Relaxed structures from a DFT study of N in place of O at the 180° domain wall on (110) in polar orthorhombic (Pca21) HfO2

They can include metastable forms and reference structures, such as a clean host or a free molecule. Learned potentials proposed many of the starting structures, and made any amorphous part.

The defect with the wall at one place (Hf72NO143, charge -1), relaxed in r2SCAN+rVV10:
216
Lattice="10.0866 0 0 5.0433 7.2485 0 -0.0003 -2.2164 32.4521" pbc="T T T"
O 2.19 2.002 0.079
O 7.234 2.002 0.079
Hf 7.621 3.917 0.714
Hf 12.664 3.917 0.714
Hf 2.372 0.135 0.837
Hf 7.415 0.135 0.837
O 4.533 2.908 1.036
O 9.576 2.907 1.036
O 6.262 5.588 1.024
O 11.305 5.588 1.024
O 8.78 5.635 1.125
O 13.823 5.635 1.125
O 3.701 0.579 2.449
O 8.744 0.579 2.449
O 6.946 3.277 2.525
O 11.989 3.277 2.525
O 1.185 0.6 2.631
O 6.228 0.6 2.631
Hf 4.99 6.064 2.743
Hf 10.034 6.064 2.742
Hf 5.016 2.303 2.894
Hf 10.06 2.303 2.894
O 4.388 4.238 3.424
O 9.431 4.238 3.424
O 6.884 5.736 3.768
O 11.927 5.736 3.769
Hf 2.486 0.446 4.312
Hf 7.53 0.446 4.312
Hf 7.543 3.939 4.436
Hf 12.586 3.939 4.436
O 3.754 2.107 4.623
O 8.797 2.107 4.623
O 6.277 2.222 4.7
O 11.321 2.221 4.7
O 9.37 6.655 4.654
O 14.414 6.655 4.654
O 1.804 -0.137 6.146
O 6.848 -0.137 6.146
O 3.755 4.297 6.1
O 8.798 4.296 6.1
O 6.274 4.411 6.177
O 11.318 4.411 6.177
Hf 5.021 2.579 6.364
Hf 10.064 2.579 6.365
Hf 5.006 6.072 6.489
Hf 10.05 6.072 6.488
O 4.36 0.782 7.032
O 9.403 0.782 7.032
O 6.907 2.279 7.376
O 11.95 2.28 7.377
Hf 7.536 4.215 7.907
Hf 12.579 4.215 7.907
Hf 2.465 0.453 8.058
Hf 7.509 0.453 8.059
O 8.747 5.918 8.169
O 13.79 5.918 8.17
O 4.421 3.241 8.275
O 9.464 3.24 8.275
O 6.22 5.939 8.351
O 11.263 5.939 8.351
O 1.209 0.883 9.674
O 6.253 0.883 9.674
O 3.735 0.93 9.777
O 8.778 0.93 9.777
O 7.049 3.61 9.763
O 12.092 3.611 9.764
Hf 9.932 6.382 9.962
Hf 14.975 6.382 9.964
Hf 5.093 2.6 10.086
Hf 10.136 2.6 10.087
O 4.707 4.515 10.722
O 9.75 4.516 10.72
O 7.878 6.107 10.858
O 12.923 6.106 10.859
Hf 2.447 0.77 11.52
Hf 7.491 0.77 11.522
Hf 7.695 4.241 11.64
Hf 12.738 4.241 11.64
O 0.492 -0.235 11.823
O 5.536 -0.236 11.821
O 3.802 2.445 11.809
O 8.846 2.445 11.809
O 6.329 2.492 11.906
O 11.372 2.491 11.907
O 6.361 4.684 13.227
O 11.404 4.682 13.228
O 3.128 0.133 13.311
O 8.171 0.131 13.313
O 8.879 4.701 13.416
O 13.922 4.702 13.419
Hf 5.079 2.916 13.546
Hf 10.121 2.916 13.548
Hf 5.054 -0.845 13.693
Hf 10.096 -0.844 13.696
O 5.693 1.089 14.199
O 10.735 1.089 14.202
O 3.193 2.581 14.555
O 8.237 2.582 14.557
Hf 7.584 4.547 15.116
Hf 12.626 4.544 15.117
Hf 2.528 0.791 15.246
Hf 7.571 0.794 15.25
O 1.278 -1.037 15.407
O 6.322 -1.041 15.403
O 5.747 3.504 15.432
O 10.789 3.499 15.437
O 3.797 -0.917 15.482
O 8.842 -0.914 15.491
O 6.308 1.144 16.883
O 11.354 1.15 16.894
O 8.277 3.978 16.916
O 13.313 3.974 16.92
O 3.791 1.254 16.991
O 8.827 1.258 17.012
Hf 5.061 -0.582 17.164
Hf 10.097 -0.571 17.174
Hf 5.062 2.927 17.285
Hf 10.104 2.926 17.297
O 5.74 4.875 17.782
O 10.792 4.86 17.784
O 3.214 -0.883 18.19
O 8.255 -0.883 18.199
Hf 2.541 1.062 18.731
Hf 7.565 1.063 18.753
Hf 7.59 4.569 18.87
Hf 12.638 4.566 18.874
O 5.749 -0.01 19.044
O 11.374 2.742 19.003
O 6.336 2.758 18.955
O 10.793 0.015 19.072
O 3.81 2.846 19.101
O 8.854 2.86 19.11
O 3.189 0.465 20.546
O 8.333 0.51 20.534
O 6.338 4.909 20.522
O 11.378 4.915 20.524
O 8.846 5.015 20.613
O 13.886 5.055 20.608
Hf 5.08 3.156 20.793
Hf 10.117 3.208 20.788
Hf 10.13 -0.552 20.917
Hf 5.086 -0.5 20.929
N 5.765 1.384 21.404
O 10.816 1.404 21.417
O 3.212 2.904 21.82
O 8.312 2.905 21.869
Hf 7.601 4.846 22.335
Hf 12.653 4.848 22.337
Hf 7.542 1.107 22.421
Hf 2.569 1.096 22.466
O 1.298 -0.723 22.64
O 6.34 -0.778 22.683
O 3.809 -0.636 22.746
O 8.86 -0.624 22.73
O 5.747 3.837 22.717
O 10.806 3.792 22.71
O 11.394 1.44 24.145
O 6.353 1.451 24.174
O 3.825 1.556 24.248
O 8.266 4.276 24.183
O 13.315 4.271 24.179
O 8.875 1.553 24.287
Hf 5.088 -0.265 24.386
Hf 10.109 -0.26 24.38
Hf 5.081 3.236 24.519
Hf 10.112 3.23 24.517
O 5.742 5.188 25.059
O 10.778 5.178 25.068
O 3.237 -0.567 25.465
O 8.271 -0.574 25.468
Hf 2.555 1.371 25.957
Hf 7.601 1.378 25.961
Hf 7.591 4.879 26.083
Hf 12.632 4.87 26.081
O 5.759 0.325 26.337
O 10.806 0.327 26.334
O 6.327 3.048 26.262
O 11.368 3.037 26.254
O 3.804 3.149 26.358
O 8.843 3.161 26.367
O 3.233 0.798 27.817
O 8.28 0.797 27.82
O 6.332 5.218 27.766
O 11.376 5.214 27.764
O 8.854 5.341 27.848
O 13.898 5.337 27.844
Hf 5.061 3.509 28.007
Hf 10.103 3.509 28.007
Hf 5.072 -0.245 28.138
Hf 10.116 -0.245 28.136
O 5.723 1.719 28.699
O 10.767 1.719 28.699
O 13.266 3.212 29.049
O 8.223 3.212 29.053
Hf 7.585 5.147 29.558
Hf 12.629 5.146 29.557
Hf 2.565 1.385 29.705
Hf 7.609 1.384 29.705
O 1.323 -0.401 29.835
O 6.367 -0.402 29.835
O 5.657 4.17 29.94
O 10.701 4.171 29.941
O 3.848 -0.382 30.025
O 8.892 -0.384 30.025
O 3.814 1.81 31.345
O 8.858 1.809 31.346
O 6.331 1.857 31.444
O 11.375 1.857 31.443
O 8.064 4.537 31.431
O 13.107 4.537 31.43
Hf 5.181 0.06 31.613
Hf 10.224 0.06 31.613
Hf 4.975 3.531 31.732
Hf 10.019 3.531 31.732
O 0.32 -1.805 32.393
O 5.363 -1.805 32.394

The defect with the wall at one place (Hf72NO143, charge -1), relaxed in r2SCAN+rVV10:
216
Lattice="10.0866 0 0 5.0433 7.2485 0 -0.0003 -2.2164 32.4521" pbc="T T T"
O 2.254 2.006 0.056
O 7.297 2.006 0.057
Hf 7.685 3.917 0.72
Hf 12.729 3.918 0.718
Hf 2.438 0.141 0.838
Hf 7.481 0.14 0.838
O 4.597 2.913 1.02
O 9.64 2.912 1.018
O 6.33 5.592 1.007
O 11.373 5.593 1.006
O 8.847 5.639 1.104
O 13.89 5.639 1.105
O 3.771 0.584 2.425
O 8.815 0.582 2.425
O 7.005 3.279 2.511
O 12.048 3.281 2.509
O 1.253 0.601 2.614
O 6.297 0.602 2.616
Hf 5.054 6.064 2.746
Hf 10.097 6.064 2.743
Hf 5.08 2.304 2.894
Hf 10.122 2.303 2.891
O 4.441 4.237 3.4
O 9.483 4.237 3.396
O 6.939 5.73 3.754
O 11.983 5.73 3.752
Hf 2.548 0.447 4.313
Hf 7.593 0.443 4.314
Hf 7.605 3.942 4.447
Hf 12.648 3.939 4.444
O 3.811 2.112 4.605
O 8.854 2.107 4.601
O 14.473 6.647 4.634
O 9.429 6.652 4.63
O 6.334 2.235 4.688
O 11.378 2.231 4.679
O 1.855 -0.122 6.114
O 6.906 -0.126 6.117
O 3.822 4.298 6.092
O 8.868 4.293 6.08
O 6.349 4.408 6.209
O 11.384 4.403 6.189
Hf 5.079 2.577 6.372
Hf 10.114 2.567 6.362
Hf 5.071 6.074 6.495
Hf 10.114 6.076 6.483
O 4.393 0.776 6.98
O 9.426 0.761 6.981
O 6.921 2.266 7.396
O 11.961 2.266 7.388
Hf 12.635 4.211 7.929
Hf 7.61 4.212 7.95
Hf 2.542 0.469 8.068
Hf 7.581 0.466 8.072
O 9.426 3.139 8.243
O 8.839 5.907 8.153
O 13.888 5.891 8.2
O 4.383 3.164 8.27
O 6.322 6.01 8.308
O 11.366 5.995 8.299
O 3.794 0.81 9.719
O 8.841 0.815 9.722
O 11.987 3.614 9.745
O 6.843 3.659 9.732
O 1.286 0.917 9.812
O 6.333 0.955 9.806
Hf 10.096 6.306 9.99
Hf 5.059 6.358 9.986
Hf 5.046 2.598 10.115
Hf 10.089 2.65 10.127
N 9.411 4.534 10.603
O 4.36 4.553 10.615
O 11.963 6.054 11.018
O 6.863 6.055 11.067
Hf 2.531 0.748 11.533
Hf 7.567 0.749 11.535
Hf 7.634 4.257 11.62
Hf 12.606 4.246 11.664
O 3.791 2.426 11.838
O 4.385 -0.261 11.915
O 9.412 -0.307 11.908
O 8.836 2.371 11.88
O 6.315 2.526 11.928
O 11.367 2.514 11.945
O 13.868 4.59 13.344
O 1.866 0.177 13.381
O 6.904 0.172 13.378
O 8.823 4.6 13.372
O 11.351 4.706 13.447
O 6.3 4.703 13.485
Hf 5.067 2.89 13.579
Hf 10.088 2.885 13.584
Hf 5.051 -0.863 13.717
Hf 10.108 -0.869 13.715
O 4.391 1.089 14.258
O 9.44 1.079 14.266
O 6.903 2.575 14.667
O 11.938 2.583 14.665
Hf 7.575 4.527 15.16
Hf 12.621 4.521 15.155
Hf 2.542 0.78 15.281
Hf 7.587 0.771 15.279
O 3.806 -1.051 15.461
O 4.369 3.475 15.532
O 9.416 3.474 15.536
O 13.895 6.187 15.453
O 6.329 -0.95 15.557
O 1.289 -0.938 15.565
O 3.8 1.119 16.964
O 8.843 1.115 16.963
O 6.321 1.238 17.043
O 11.365 1.242 17.047
O 6.896 3.947 17.019
O 11.943 3.948 17.015
Hf 5.071 -0.59 17.205
Hf 10.115 -0.59 17.206
Hf 5.06 2.905 17.335
Hf 10.104 2.904 17.336
O 4.409 4.868 17.898
O 9.453 4.868 17.898
O 6.952 -0.888 18.249
O 1.908 -0.887 18.252
Hf 2.547 1.047 18.757
Hf 7.59 1.046 18.755
Hf 7.566 4.534 18.904
Hf 12.611 4.534 18.904
O 3.766 2.748 19.034
O 8.809 2.748 19.034
O 4.474 0.071 19.139
O 9.517 0.071 19.139
O 6.284 2.765 19.224
O 11.328 2.768 19.224
O 6.318 4.959 20.544
O 11.361 4.959 20.544
O 2.068 0.438 20.63
O 7.112 0.437 20.629
O 8.844 5.006 20.642
O 13.887 5.006 20.642
Hf 4.951 3.209 20.811
Hf 9.995 3.21 20.811
Hf 5.157 -0.568 20.93
Hf 10.2 -0.568 20.93
O 4.769 1.344 21.591
O 9.812 1.344 21.592
O 7.942 2.935 21.73
O 12.986 2.935 21.73
Hf 7.555 4.85 22.365
Hf 12.599 4.85 22.365
Hf 2.718 1.068 22.488
Hf 7.761 1.068 22.487
O 3.871 -0.728 22.674
O 8.914 -0.728 22.674
O 5.6 3.84 22.687
O 10.643 3.84 22.687
O 1.353 -0.681 22.776
O 6.396 -0.681 22.776
O 6.432 1.511 24.1
O 11.475 1.511 24.1
O 8.231 4.209 24.175
O 13.274 4.209 24.176
O 3.904 1.532 24.281
O 8.947 1.532 24.281
Hf 5.142 -0.252 24.393
Hf 10.185 -0.252 24.393
Hf 5.116 3.235 24.544
Hf 10.159 3.235 24.544
O 5.745 5.171 25.074
O 10.788 5.171 25.074
O 3.249 -0.58 25.419
O 8.292 -0.58 25.419
Hf 2.603 1.378 25.962
Hf 7.646 1.378 25.962
Hf 7.633 4.871 26.086
Hf 12.676 4.871 26.086
O 5.806 0.338 26.304
O 10.849 0.339 26.304
O 6.379 3.039 26.273
O 11.422 3.039 26.274
O 3.855 3.154 26.35
O 8.899 3.154 26.35
O 3.285 0.794 27.796
O 8.328 0.794 27.796
O 6.378 5.228 27.751
O 11.421 5.228 27.751
O 8.901 5.343 27.827
O 13.945 5.342 27.827
Hf 5.112 3.511 28.015
Hf 10.155 3.511 28.014
Hf 5.126 -0.245 28.139
Hf 10.169 -0.245 28.139
O 5.773 1.713 28.682
O 10.816 1.713 28.682
O 8.269 3.211 29.026
O 13.312 3.211 29.026
Hf 7.64 5.147 29.557
Hf 12.683 5.147 29.557
Hf 2.624 1.385 29.708
Hf 7.667 1.385 29.708
O 1.386 -0.399 29.819
O 6.429 -0.399 29.82
O 5.712 4.172 29.925
O 10.755 4.172 29.925
O 3.913 -0.378 30.001
O 8.956 -0.378 30.001
O 3.88 1.814 31.324
O 8.923 1.814 31.324
O 6.397 1.861 31.427
O 11.441 1.861 31.426
O 8.126 4.541 31.413
O 13.17 4.542 31.414
Hf 5.244 0.065 31.614
Hf 10.287 0.065 31.613
Hf 5.04 3.532 31.737
Hf 10.082 3.532 31.736
O 0.383 -1.802 32.37
O 5.425 -1.802 32.371

The defect with the wall at one place (Hf72NO143, charge -1), relaxed in r2SCAN+rVV10:
216
Lattice="10.0866 0 0 5.0433 7.2485 0 -0.0003 -2.2164 32.4521" pbc="T T T"
O 2.189 2.002 0.074
O 7.232 2.002 0.074
Hf 7.62 3.917 0.718
Hf 12.663 3.917 0.718
Hf 2.371 0.136 0.84
Hf 7.414 0.136 0.84
O 4.531 2.907 1.034
O 9.575 2.907 1.034
O 6.262 5.588 1.021
O 11.305 5.588 1.02
O 8.78 5.636 1.121
O 13.823 5.636 1.121
O 3.701 0.579 2.446
O 8.744 0.579 2.446
O 6.943 3.277 2.522
O 11.986 3.276 2.522
O 1.185 0.599 2.628
O 6.228 0.599 2.628
Hf 4.989 6.063 2.746
Hf 10.033 6.063 2.746
Hf 5.014 2.301 2.896
Hf 10.057 2.301 2.897
O 4.384 4.237 3.418
O 9.427 4.237 3.418
O 6.882 5.734 3.764
O 11.926 5.734 3.764
Hf 2.484 0.444 4.315
Hf 7.528 0.444 4.316
Hf 7.541 3.937 4.44
Hf 12.584 3.937 4.44
O 3.75 2.106 4.62
O 8.794 2.106 4.62
O 6.274 2.221 4.696
O 11.317 2.22 4.696
O 9.369 6.654 4.651
O 14.412 6.654 4.651
O 1.801 -0.139 6.143
O 6.845 -0.139 6.143
O 3.754 4.296 6.096
O 8.798 4.295 6.097
O 6.274 4.41 6.174
O 11.317 4.41 6.174
Hf 5.019 2.577 6.368
Hf 10.063 2.576 6.369
Hf 5.004 6.069 6.492
Hf 10.047 6.069 6.492
O 4.357 0.779 7.026
O 9.4 0.779 7.027
O 6.905 2.277 7.373
O 11.95 2.277 7.37
Hf 7.534 4.212 7.91
Hf 12.577 4.213 7.909
Hf 2.463 0.451 8.062
Hf 7.505 0.451 8.063
O 8.743 5.916 8.167
O 13.786 5.916 8.166
O 4.418 3.239 8.27
O 9.463 3.239 8.273
O 6.216 5.938 8.348
O 11.258 5.938 8.348
O 1.206 0.883 9.671
O 6.249 0.88 9.672
O 3.732 0.927 9.773
O 8.774 0.929 9.775
O 7.047 3.611 9.762
O 12.088 3.609 9.76
Hf 9.929 6.38 9.969
Hf 14.972 6.381 9.966
Hf 5.09 2.598 10.087
Hf 10.133 2.598 10.092
O 4.703 4.514 10.713
O 9.749 4.514 10.721
O 7.878 6.105 10.857
O 12.92 6.105 10.856
Hf 2.445 0.768 11.525
Hf 7.487 0.766 11.527
Hf 7.691 4.24 11.646
Hf 12.734 4.239 11.643
O 0.491 -0.233 11.818
O 5.535 -0.241 11.823
O 3.796 2.443 11.798
O 8.841 2.443 11.808
O 6.324 2.486 11.899
O 11.368 2.492 11.904
O 6.355 4.68 13.215
O 11.401 4.684 13.23
O 3.136 0.135 13.31
O 8.172 0.129 13.314
O 8.87 4.704 13.424
O 13.92 4.7 13.407
Hf 5.076 2.907 13.544
Hf 10.115 2.915 13.553
Hf 5.052 -0.847 13.704
Hf 10.096 -0.846 13.694
O 5.697 1.081 14.2
O 10.731 1.094 14.199
O 3.189 2.582 14.54
O 8.23 2.581 14.546
Hf 7.568 4.542 15.127
Hf 12.626 4.541 15.109
Hf 2.534 0.793 15.251
Hf 7.581 0.792 15.254
O 1.288 -1.023 15.368
O 6.325 -1.038 15.413
O 5.749 3.48 15.408
O 10.79 3.501 15.434
O 3.802 -0.917 15.499
O 8.845 -0.931 15.492
O 11.375 1.146 16.906
O 6.329 1.151 16.909
O 13.267 3.932 16.92
O 8.323 3.977 16.906
O 3.797 1.241 16.992
O 8.838 1.281 16.986
Hf 5.071 -0.562 17.171
Hf 10.12 -0.615 17.176
Hf 10.126 2.924 17.294
Hf 5.083 2.976 17.307
N 5.751 4.855 17.791
O 10.805 4.874 17.799
O 3.261 -0.87 18.249
O 8.247 -0.87 18.201
Hf 2.555 1.074 18.716
Hf 7.607 1.075 18.717
Hf 7.535 4.581 18.799
Hf 12.652 4.57 18.843
O 11.381 2.75 19.021
O 5.758 0.019 19.091
O 10.786 0.065 19.098
O 6.338 2.696 19.064
O 3.807 2.838 19.122
O 8.859 2.852 19.105
O 6.35 4.927 20.549
O 11.391 4.916 20.52
O 3.221 0.502 20.565
O 8.27 0.497 20.561
O 13.909 5.029 20.63
O 8.874 5.027 20.668
Hf 5.087 3.21 20.764
Hf 10.109 3.215 20.758
Hf 5.066 -0.543 20.897
Hf 10.122 -0.537 20.899
O 5.737 1.403 21.449
O 10.788 1.412 21.441
O 3.243 2.903 21.848
O 8.278 2.895 21.851
Hf 12.64 4.847 22.335
Hf 7.599 4.853 22.339
Hf 2.546 1.108 22.466
Hf 7.587 1.099 22.463
O 1.284 -0.725 22.641
O 6.325 -0.736 22.633
O 8.848 -0.615 22.744
O 5.762 3.792 22.71
O 10.81 3.794 22.707
O 3.802 -0.604 22.752
O 6.337 1.438 24.155
O 11.38 1.442 24.156
O 8.278 4.282 24.183
O 13.318 4.284 24.179
O 3.812 1.56 24.259
O 8.856 1.557 24.255
Hf 5.07 -0.266 24.387
Hf 10.114 -0.265 24.387
Hf 5.069 3.234 24.515
Hf 10.113 3.235 24.514
O 5.746 5.183 25.048
O 10.789 5.183 25.048
O 3.229 -0.568 25.469
O 8.272 -0.569 25.467
Hf 2.548 1.374 25.965
Hf 7.592 1.373 25.964
Hf 7.589 4.872 26.085
Hf 12.632 4.873 26.085
O 5.755 0.327 26.334
O 10.797 0.327 26.334
O 6.322 3.045 26.251
O 11.365 3.046 26.251
O 3.799 3.154 26.359
O 8.843 3.151 26.359
O 3.231 0.799 27.817
O 8.274 0.798 27.816
O 6.327 5.216 27.76
O 11.37 5.216 27.76
O 8.849 5.338 27.843
O 13.892 5.339 27.843
Hf 5.056 3.508 28.01
Hf 10.1 3.508 28.01
Hf 5.068 -0.246 28.141
Hf 10.111 -0.246 28.141
O 5.721 1.719 28.694
O 10.765 1.718 28.694
O 8.219 3.211 29.046
O 13.262 3.211 29.046
Hf 7.581 5.145 29.56
Hf 12.624 5.145 29.56
Hf 2.563 1.384 29.71
Hf 7.606 1.384 29.709
O 1.322 -0.401 29.832
O 6.365 -0.401 29.832
O 5.654 4.171 29.937
O 10.697 4.17 29.937
O 3.847 -0.382 30.022
O 8.89 -0.382 30.021
O 3.814 1.811 31.342
O 8.857 1.811 31.342
O 6.331 1.858 31.441
O 11.374 1.858 31.441
O 8.062 4.537 31.428
O 13.105 4.538 31.428
Hf 5.18 0.061 31.616
Hf 10.223 0.061 31.616
Hf 4.974 3.531 31.735
Hf 10.018 3.531 31.735
O 0.318 -1.805 32.389
O 5.361 -1.805 32.389

The defect with the wall at one place (Hf72NO143, charge -1), relaxed in r2SCAN+rVV10:
216
Lattice="10.0866 0 0 5.0433 7.2485 0 -0.0003 -2.2164 32.4521" pbc="T T T"
O 2.19 2.003 0.075
O 7.233 2.003 0.075
Hf 7.62 3.917 0.719
Hf 12.664 3.917 0.719
Hf 2.372 0.136 0.839
Hf 7.415 0.136 0.839
O 4.533 2.909 1.034
O 9.576 2.909 1.034
O 6.263 5.589 1.02
O 11.306 5.589 1.02
O 8.78 5.636 1.12
O 13.824 5.636 1.12
O 3.705 0.581 2.44
O 8.748 0.581 2.44
O 6.944 3.277 2.524
O 11.987 3.277 2.524
O 1.187 0.6 2.629
O 6.23 0.6 2.629
Hf 4.99 6.064 2.745
Hf 10.033 6.064 2.745
Hf 5.016 2.303 2.896
Hf 10.059 2.303 2.896
O 4.38 4.237 3.419
O 9.424 4.237 3.419
O 6.876 5.73 3.767
O 11.919 5.73 3.767
Hf 2.486 0.446 4.313
Hf 7.53 0.446 4.313
Hf 7.542 3.941 4.444
Hf 12.585 3.941 4.444
O 3.75 2.109 4.618
O 8.793 2.109 4.619
O 9.366 6.649 4.645
O 14.41 6.649 4.644
O 6.272 2.231 4.702
O 11.315 2.231 4.701
O 1.803 -0.128 6.125
O 6.846 -0.127 6.126
O 3.752 4.296 6.106
O 8.795 4.295 6.107
O 6.274 4.403 6.206
O 11.318 4.404 6.206
Hf 5.01 2.577 6.368
Hf 10.054 2.577 6.37
Hf 5.007 6.075 6.49
Hf 10.05 6.075 6.49
O 4.333 0.77 6.994
O 9.377 0.77 6.995
O 6.858 2.271 7.41
O 11.904 2.271 7.407
Hf 7.529 4.214 7.94
Hf 12.572 4.214 7.94
Hf 2.486 0.463 8.062
Hf 7.529 0.464 8.063
O 8.79 5.889 8.205
O 13.833 5.89 8.204
O 4.327 3.172 8.283
O 9.371 3.172 8.285
O 6.267 5.998 8.3
O 11.31 5.998 8.301
O 3.755 0.811 9.704
O 8.795 0.816 9.707
O 1.229 0.938 9.79
O 6.273 0.935 9.793
O 6.841 3.644 9.767
O 11.88 3.645 9.764
Hf 5.019 6.349 9.987
Hf 10.063 6.348 9.989
Hf 5.006 2.594 10.114
Hf 10.045 2.594 10.12
O 4.347 4.559 10.635
O 9.391 4.559 10.643
O 6.902 6.052 10.982
O 11.946 6.053 10.987
Hf 2.491 0.738 11.529
Hf 7.534 0.736 11.536
Hf 7.503 4.228 11.691
Hf 12.545 4.225 11.685
O 3.695 2.443 11.772
O 8.739 2.445 11.787
O 4.421 -0.236 11.888
O 9.464 -0.229 11.883
O 6.215 2.463 11.967
O 11.256 2.469 11.969
O 6.245 4.658 13.287
O 11.289 4.66 13.293
O 2.008 0.142 13.371
O 7.049 0.138 13.384
O 8.766 4.708 13.407
O 13.816 4.706 13.384
Hf 4.882 2.903 13.584
Hf 9.923 2.911 13.597
Hf 0.048 -0.875 13.709
Hf 5.083 -0.877 13.719
O 4.697 1.033 14.329
O 9.743 1.04 14.329
O 2.838 2.633 14.463
O 7.884 2.637 14.484
Hf 12.532 4.54 15.139
Hf 7.467 4.541 15.171
Hf 2.657 0.769 15.267
Hf 7.707 0.768 15.273
O 3.8 -1.034 15.445
O 8.845 -1.04 15.429
O 5.535 3.507 15.417
O 10.595 3.529 15.443
O 1.284 -0.958 15.489
O 6.328 -0.98 15.524
O 6.378 1.208 16.867
O 11.426 1.207 16.866
O 8.235 3.903 16.925
O 13.182 3.873 16.933
O 3.842 1.212 17.028
O 8.888 1.247 17.028
Hf 5.09 -0.55 17.175
Hf 10.136 -0.607 17.177
Hf 10.121 2.924 17.324
Hf 5.07 2.971 17.336
N 5.707 4.85 17.831
O 10.76 4.866 17.834
O 3.233 -0.882 18.219
O 8.216 -0.879 18.17
Hf 2.554 1.075 18.716
Hf 7.608 1.079 18.717
Hf 7.524 4.578 18.805
Hf 12.643 4.569 18.845
O 5.754 0.03 19.077
O 10.783 0.077 19.083
O 6.336 2.688 19.091
O 11.38 2.745 19.054
O 3.801 2.833 19.132
O 8.854 2.848 19.119
O 11.387 4.926 20.526
O 3.214 0.493 20.561
O 8.265 0.488 20.557
O 6.345 4.933 20.558
O 13.907 5.029 20.629
O 8.87 5.028 20.665
Hf 5.085 3.211 20.769
Hf 10.109 3.217 20.764
Hf 5.066 -0.544 20.897
Hf 10.122 -0.537 20.897
O 10.78 1.407 21.446
O 5.729 1.397 21.454
O 3.237 2.901 21.85
O 8.273 2.894 21.853
Hf 12.64 4.847 22.335
Hf 7.599 4.853 22.34
Hf 2.544 1.105 22.466
Hf 7.585 1.097 22.464
O 1.284 -0.726 22.644
O 6.325 -0.737 22.636
O 3.804 -0.606 22.749
O 8.851 -0.616 22.74
O 5.761 3.791 22.713
O 10.808 3.794 22.709
O 6.338 1.437 24.155
O 11.381 1.442 24.156
O 8.278 4.281 24.184
O 13.318 4.283 24.18
O 3.812 1.559 24.258
O 8.856 1.555 24.255
Hf 5.07 -0.267 24.388
Hf 10.115 -0.266 24.387
Hf 5.069 3.233 24.517
Hf 10.113 3.234 24.515
O 5.746 5.182 25.05
O 10.788 5.183 25.05
O 3.229 -0.569 25.468
O 8.272 -0.57 25.465
Hf 2.548 1.373 25.965
Hf 7.592 1.372 25.964
Hf 7.589 4.871 26.086
Hf 12.632 4.872 26.086
O 5.754 0.327 26.334
O 10.797 0.327 26.333
O 6.323 3.044 26.252
O 11.366 3.045 26.252
O 8.843 3.15 26.36
O 3.799 3.152 26.36
O 3.231 0.798 27.817
O 8.274 0.797 27.816
O 6.327 5.216 27.76
O 11.37 5.216 27.76
O 8.85 5.338 27.843
O 13.893 5.338 27.843
Hf 5.056 3.507 28.011
Hf 10.1 3.507 28.01
Hf 5.068 -0.246 28.141
Hf 10.111 -0.246 28.141
O 5.721 1.718 28.695
O 10.764 1.718 28.694
O 8.219 3.211 29.046
O 13.263 3.211 29.046
Hf 7.582 5.145 29.56
Hf 12.625 5.145 29.56
Hf 2.564 1.384 29.71
Hf 7.607 1.384 29.71
O 1.322 -0.402 29.832
O 6.366 -0.402 29.832
O 5.655 4.17 29.937
O 10.699 4.17 29.937
O 3.847 -0.382 30.021
O 8.891 -0.382 30.021
O 3.814 1.811 31.342
O 8.857 1.81 31.342
O 6.332 1.858 31.441
O 11.375 1.858 31.441
O 8.063 4.538 31.427
O 13.106 4.539 31.427
Hf 5.18 0.061 31.616
Hf 10.223 0.061 31.616
Hf 4.975 3.531 31.735
Hf 10.018 3.531 31.735
O 0.32 -1.805 32.388
O 5.363 -1.805 32.388
